Relaxed surfaces of KTiIO6 (P312)

Miller indices refer to the conventional cell with roughly a = 5.1 Å, c = 6.0 Å. A slab's termination, or an adsorbate's site, needn't be the most stable one. Unless it was free, the lattice is the bulk crystal's, which may come from another functional.

A (0001) slab (6 I, 6 K, 36 O and 6 Ti atoms), relaxed in r2SCAN+rVV10:
54
Lattice="5.1593 0 0 0 8.9362 0 0 0 33.0229" pbc="T T F"
K 5.124 8.883 8.053
O 3.551 2.658 9.539
O 3.138 0.028 9.622
O 1.051 1.664 9.589
O 0.59 4.552 9.592
O 3.628 6.232 9.624
O 0.948 7.217 9.675
Ti 0 3.002 10.579
I 2.592 1.5 10.677
I 5.147 5.953 10.688
Ti 2.581 7.431 10.783
O 4.125 1.73 11.732
O 1.63 2.744 11.693
O 4.544 4.504 11.721
O 2.013 0.079 11.781
O 1.529 6.134 11.773
O 4.216 7.165 11.811
K 5.152 0.046 13.602
K 2.587 4.426 13.594
O 3.167 0.06 15.439
O 0.59 4.52 15.443
O 3.615 6.158 15.432
O 0.94 7.187 15.428
O 1.05 1.707 15.45
O 3.536 2.716 15.455
I 2.584 1.491 16.522
Ti 0.006 2.98 16.531
I 5.155 5.959 16.501
Ti 2.574 7.448 16.492
O 1.99 0.052 17.58
O 4.124 1.69 17.591
O 1.639 2.719 17.595
O 4.572 4.528 17.583
O 1.53 6.176 17.573
O 4.203 7.184 17.568
K 2.587 4.514 19.42
K 5.152 8.894 19.429
O 1.051 1.666 21.25
O 3.523 2.697 21.212
O 0.567 4.547 21.242
O 3.195 0.036 21.302
O 3.614 6.198 21.291
O 0.949 7.212 21.33
Ti 5.158 2.963 22.24
I 2.592 1.485 22.334
I 5.147 5.968 22.346
Ti 2.58 7.47 22.444
O 1.632 2.749 23.348
O 1.99 0.084 23.431
O 4.111 1.764 23.399
O 4.601 4.496 23.401
O 1.529 6.132 23.434
O 4.188 7.126 23.484
K 2.615 4.415 24.97

A (2-1-12) slab (6 I, 6 K, 36 O and 6 Ti atoms), relaxed in r2SCAN+rVV10:
54
Lattice="7.7783 0 0 0 8.9362 0 0 0 29.0738" pbc="T T F"
O 7.762 6.655 8.407
O 5.373 4.451 9.197
O 4.724 1.913 9.667
I 6.38 2.97 9.657
K 2.577 4.771 9.724
O 0.446 7.068 9.722
Ti 6.709 5.989 9.759
O 5.117 7.149 9.791
O 7.69 4.311 10.096
O 3.567 8.764 11.359
Ti 4.585 1.437 11.475
O 6.28 2.605 11.472
I 4.89 7.411 11.634
O 3.228 2.853 11.674
O 3.509 6.131 11.699
O 6.382 6.276 11.727
O 5.962 0.001 11.782
K 0.847 8.762 11.78
O 1.937 4.462 13.363
O 4.407 1.684 13.467
O 1.559 1.801 13.51
K 7.039 4.436 13.536
O 4.667 7.266 13.509
I 3.056 2.968 13.551
Ti 3.232 5.944 13.651
O 1.685 7.174 13.675
O 4.319 4.346 13.892
O 0.194 8.814 15.182
Ti 1.281 1.476 15.423
O 2.828 2.706 15.399
I 1.457 7.436 15.523
K 5.252 8.904 15.538
O 7.624 2.798 15.565
O 0.106 6.152 15.607
O 2.954 6.269 15.564
O 2.576 8.93 15.711
O 5.91 1.808 17.347
K 3.666 4.293 17.294
O 6.329 4.469 17.292
O 1.004 1.663 17.375
I 7.401 2.942 17.44
O 1.286 7.322 17.4
Ti 7.706 5.905 17.599
O 6.012 7.073 17.601
O 0.946 4.296 17.715
O 4.602 8.779 18.978
K 1.937 0.303 19.349
Ti 5.582 1.521 19.315
O 7.174 2.681 19.282
O 4.067 2.6 19.352
O 7.568 6.381 19.407
I 5.912 7.438 19.417
O 6.918 8.919 19.877
O 4.53 2.187 20.667

A (11-22) slab (6 I, 6 K, 36 O and 6 Ti atoms), relaxed in r2SCAN+rVV10:
54
Lattice="7.7783 0 0 0 8.9362 0 0 0 28.1927" pbc="T T F"
O 4.679 7.166 8.07
O 6.142 4.527 8.158
O 3.696 6.407 8.819
I 5.65 3.016 9.245
Ti 5.487 6.004 9.218
K 1.696 4.717 9.391
O 7.423 2.758 9.7
O 7.408 6.196 9.83
O 7.618 8.87 10.111
O 4.835 4.329 10.277
O 5.399 1.816 10.8
O 5.437 7.204 10.851
I 7.252 7.41 11.239
K 3.373 8.842 11.202
Ti 7.18 1.431 11.308
O 1.357 1.723 11.714
O 1.308 7.199 11.656
O 1.623 4.394 11.989
O 6.882 8.842 12.441
O 7.176 2.776 12.734
O 7.115 6.185 12.676
K 5.074 4.45 13.038
I 1.233 2.946 13.13
Ti 1.206 5.933 13.173
O 3.064 2.738 13.533
O 3.111 6.198 13.634
O 3.34 8.845 13.888
O 0.859 4.377 14.304
O 1.088 1.73 14.559
O 1.135 7.206 14.66
Ti 2.993 1.465 15.02
I 2.966 7.414 15.063
K 6.903 8.918 15.155
O 4.862 1.717 15.517
O 4.802 7.244 15.459
O 5.096 4.374 15.752
O 2.576 8.862 16.204
O 2.891 2.731 16.536
O 2.842 6.191 16.478
Ti 4.798 5.899 16.885
I 4.725 2.942 16.954
K 0.827 4.374 16.991
O 6.541 2.735 17.341
O 6.578 6.284 17.393
O 7.143 8.797 17.915
O 4.36 4.401 18.081
O 4.569 1.728 18.363
O 4.555 7.226 18.493
K 2.503 0.249 18.802
I 6.327 7.484 18.948
Ti 6.491 1.536 18.975
O 0.503 1.939 19.374
O 5.835 0.059 20.034
O 7.299 2.697 20.123

A (10-12) slab (5 I, 5 K, 30 O and 5 Ti atoms), relaxed in r2SCAN+rVV10 with the first 18 atoms held:
45
Lattice="5.1593 0 0 0 10.6649 0 0 0 28.6504" pbc="T T F"
Ti 2.58 3.518 11.958
O 1.991 5.395 12.012
O 0.589 0.483 12.657
I 0 2.27 12.771
O 4.211 3.882 12.998
O 1.537 3.028 13.554
K 0 6.354 13.584
O 3.528 9.635 13.643
O 1.043 8.781 14.2
Ti 0 10.439 14.397
O 4.571 1.652 14.451
O 3.168 7.404 15.096
I 2.58 9.191 15.21
O 1.631 0.138 15.436
K 2.58 2.61 16.023
O 4.117 9.949 15.993
O 0.948 5.891 16.082
O 3.622 5.037 16.638
O 0.166 8.894 8.528
O 3.593 6.501 8.806
K 0.033 3.435 8.883
O 1.093 5.699 9.308
Ti 0.003 7.396 9.581
O 4.734 9.209 9.819
O 3.135 4.221 10.211
I 2.612 6.07 10.354
O 1.687 7.66 10.634
K 2.532 10.054 11.149
O 0.95 2.693 11.194
O 4.131 6.762 11.198
O 3.63 1.855 11.745
Ti 2.581 6.677 16.852
O 2.005 8.595 16.9
O 0.621 3.671 17.581
I 0.007 5.451 17.658
O 4.226 7.082 17.845
K 0.029 9.581 18.302
O 1.534 6.237 18.43
O 3.597 1.961 18.594
O 1.056 1.342 19.079
O 4.522 4.832 19.309
Ti 0.034 3.018 19.386
I 2.611 1.778 20.154
O 1.676 3.344 20.429
O 4.171 2.635 20.922

A (0001) slab (8 I, 8 K, 48 O and 8 Ti atoms), relaxed in r2SCAN+rVV10 with the first 22 atoms held:
72
Lattice="5.1593 0 0 0 8.9362 0 0 0 38.8438" pbc="T T F"
I 2.58 1.489 16.511
Ti 0 2.979 16.511
I 0 5.957 16.511
Ti 2.58 7.447 16.511
O 1.991 0.055 17.581
O 4.117 1.697 17.581
O 1.631 2.717 17.581
O 4.571 4.523 17.581
O 1.537 6.165 17.581
O 4.211 7.185 17.581
K 0 0 19.422
K 2.58 4.468 19.422
O 3.168 0.055 21.262
O 1.043 1.697 21.262
O 3.528 2.717 21.262
O 0.589 4.523 21.262
O 3.622 6.165 21.262
O 0.948 7.185 21.262
I 2.58 1.489 22.332
Ti 0 2.979 22.332
I 0 5.957 22.332
Ti 2.58 7.447 22.332
K 5.123 8.884 8.053
O 3.551 2.657 9.54
O 3.138 0.027 9.623
O 1.05 1.663 9.591
O 0.59 4.551 9.593
O 3.627 6.231 9.622
O 0.946 7.216 9.674
Ti 0 3.001 10.581
I 2.592 1.498 10.678
I 5.146 5.952 10.688
Ti 2.581 7.43 10.781
O 4.125 1.727 11.733
O 1.631 2.743 11.695
O 4.543 4.504 11.721
O 2.013 0.077 11.782
O 1.527 6.135 11.773
O 4.214 7.163 11.81
K 5.15 0.032 13.601
K 2.588 4.437 13.593
O 3.167 0.055 15.441
O 1.045 1.7 15.439
O 3.531 2.714 15.44
O 0.59 4.523 15.441
O 3.62 6.163 15.443
O 0.945 7.188 15.443
O 1.99 0.055 23.402
O 4.119 1.694 23.401
O 1.634 2.72 23.401
O 4.572 4.523 23.403
O 1.534 6.168 23.405
O 4.208 7.182 23.404
K 2.589 4.5 25.243
K 5.151 8.905 25.251
O 3.525 2.695 27.033
O 3.196 0.036 27.123
O 1.052 1.667 27.071
O 0.567 4.545 27.062
O 3.614 6.195 27.111
O 0.948 7.211 27.149
Ti 5.158 2.962 28.062
I 2.593 1.484 28.156
I 5.147 5.966 28.166
Ti 2.58 7.469 28.263
O 4.112 1.763 29.221
O 1.633 2.748 29.17
O 4.601 4.495 29.221
O 1.99 0.083 29.251
O 1.529 6.131 29.253
O 4.188 7.125 29.304
K 2.616 4.416 30.791
